Relaxed structures from a DFT study of Cl on O's site in amorphous In-Ga-Zn oxide (In:Ga:Zn = 1:4:1)

They can include metastable forms and reference structures, such as a clean host or a free molecule. Learned potentials proposed many of the starting structures, and made any amorphous part.

A periodic cell (Ga48In12O102Zn12), relaxed in r2SCAN:
174
Lattice="12.8658 0 0 0 12.8658 0 0 0 12.8658" pbc="T T T"
O 10.276 1.462 0.132
O 4.616 6.181 0.061
O 12.351 3.492 0.252
Ga 9.715 6.796 0.333
O 7.371 1.94 0.497
Ga 8.697 0.628 0.638
O 2.245 4.013 0.634
Zn 4.182 4.349 0.564
In 6.517 7.072 0.577
Zn 7.867 10.026 0.612
O 4.212 0.511 0.81
Ga 7.991 3.899 0.751
O 9.686 4.841 0.847
O 11.491 7.032 0.781
Ga 4.123 11.303 0.796
O 1.736 6.982 0.854
O 0.204 9.306 0.965
Zn 11.827 5.135 1.063
O 2.273 11.668 1.119
Ga 5.643 1.681 1.299
Ga 11.535 2.21 1.29
In 2.113 1.004 1.498
O 6.865 5.262 1.547
O 6.433 8.965 1.456
O 12.861 1.035 1.834
Ga 1.706 5.376 1.768
O 9.226 10.059 1.999
O 5.148 3.289 2.167
O 9.11 6.978 2.174
O 9.213 0.305 2.411
O 8.133 3.381 2.641
O 0.137 5.143 2.64
Ga 12.591 9.563 2.648
O 4.386 10.739 2.576
O 11.827 11.329 2.638
Ga 9.982 11.534 2.729
O 6.304 0.656 2.77
O 10.89 2.984 2.824
O 3.123 5.3 2.944
In 9.512 5.022 3.044
Ga 9.497 8.514 2.979
Ga 5.607 9.397 3.003
O 2.497 2.276 3.138
Zn 2.549 10.904 3.161
Ga 12.847 12.723 3.245
Ga 6.56 4.377 3.276
Ga 3.854 3.529 3.54
O 11.172 8.866 3.621
O 1.778 12.665 3.598
O 1.255 9.642 3.675
In 8.123 1.556 3.826
O 5.433 7.713 3.778
Ga 4.169 6.356 4.065
O 6.476 10.684 4.101
Ga 5.706 12.384 4.091
O 7.705 5.565 4.304
Ga 11.327 2.243 4.437
O 5.083 4.811 4.381
O 8.291 8.655 4.424
O 9.506 11.413 4.532
Ga 2.847 1.042 4.6
O 10.658 5.666 4.581
O 0.289 7.447 4.637
O 11.831 0.429 4.651
In 12.792 5.391 4.728
O 4.336 2.166 4.792
O 6.992 3.052 4.927
Ga 7.257 7.204 5.001
Ga 8.026 10.4 5.028
O 4.075 12.394 5.013
Ga 1.785 8.441 5.081
O 9.688 2.036 5.227
O 12.538 3.284 5.284
O 6.882 0.391 5.353
Ga 11.879 8.692 5.361
O 3.298 9.52 5.36
O 3.173 7.026 5.484
Ga 10.954 11.901 5.623
Ga 5.833 1.953 5.823
O 12.138 10.529 5.771
O 1.79 4.836 5.88
Zn 7.723 4.434 6.08
O 1.964 1.555 6.203
Ga 3.599 11.139 6.334
Ga 1.111 3.219 6.412
Ga 10.244 5.984 6.386
O 6.111 7.554 6.399
Ga 4.466 8.392 6.426
O 8.518 6.819 6.56
O 10.744 8.062 6.637
O 1.764 11.579 6.587
O 0.701 8.627 6.793
O 8.128 10.586 6.825
O 12.041 5.778 6.86
Ga 9.808 2.534 7.039
O 9.445 4.34 6.983
Zn 8.07 12.705 7.046
O 4.945 10.115 7.093
O 10.24 12.565 7.136
Ga 2.696 5.936 7.185
Zn 9.127 8.833 7.255
Ga 0.543 10.393 7.385
O 5.239 2.239 7.507
O 6.512 5.015 7.484
Ga 1.927 0.314 7.563
O 8.312 1.691 7.682
Ga 12.713 7.195 7.795
Ga 7.179 6.744 7.908
O 3.792 7.485 7.912
O 11.305 2.038 7.992
O 3.542 4.462 8.018
O 0.963 3.285 8.248
O 3.596 12.465 8.156
O 6.446 12.509 8.173
Ga 5.346 3.954 8.374
In 6.49 10.436 8.429
Ga 11.51 0.004 8.452
O 1.443 6.504 8.499
O 7.627 8.609 8.523
O 12.093 10.916 8.549
O 0.543 0.377 8.713
Ga 5.148 0.854 8.845
O 1.946 9.946 8.852
Ga 12.174 3.233 9.111
Ga 2.571 3.409 9.208
O 11.802 7.741 9.312
Ga 3 8.448 9.266
Ga 8.07 1.649 9.492
Ga 3.137 11.248 9.548
O 3.499 1.879 9.59
O 11.207 4.733 9.582
O 7.866 6.349 9.598
O 6.403 2.407 9.734
O 4.331 9.839 9.834
O 5.185 4.682 10.126
O 10.965 0.111 10.21
O 9.313 2.793 10.208
In 9.036 4.816 10.296
In 11.979 9.74 10.299
O 8.168 0.105 10.448
Zn 1.657 6.065 10.445
Ga 11.607 6.304 10.47
O 6.921 10.34 10.537
O 5.237 0.027 10.591
In 8.237 8.324 10.576
O 9.882 9.805 10.606
O 12.592 2.347 10.724
O 1.974 4.165 10.743
O 3.15 7.296 10.711
Zn 9.596 11.676 10.788
In 0.467 0.293 10.855
Zn 4.924 6.393 10.863
O 2.466 12.113 11.005
Zn 10.684 1.835 11.15
Ga 6.081 3.473 11.199
O 9.961 6.461 11.31
Ga 6.777 12.063 11.325
O 6.006 7.943 11.418
O 0.676 8.756 11.359
Ga 5.217 9.635 11.479
In 3.71 1.083 11.561
O 0.127 6.096 11.624
O 12.66 11.383 11.6
O 7.549 4.359 11.861
Ga 1.057 3.33 12.135
O 1.731 1.527 12.312
O 4.906 2.75 12.413
In 1.421 10.436 12.477
O 3.56 9.582 12.645
O 5.634 11.12 12.611
O 8.362 8.05 12.69
O 8.239 11.856 12.729
Zn 3.246 7.63 12.755
Ga 0.199 7.658 12.853
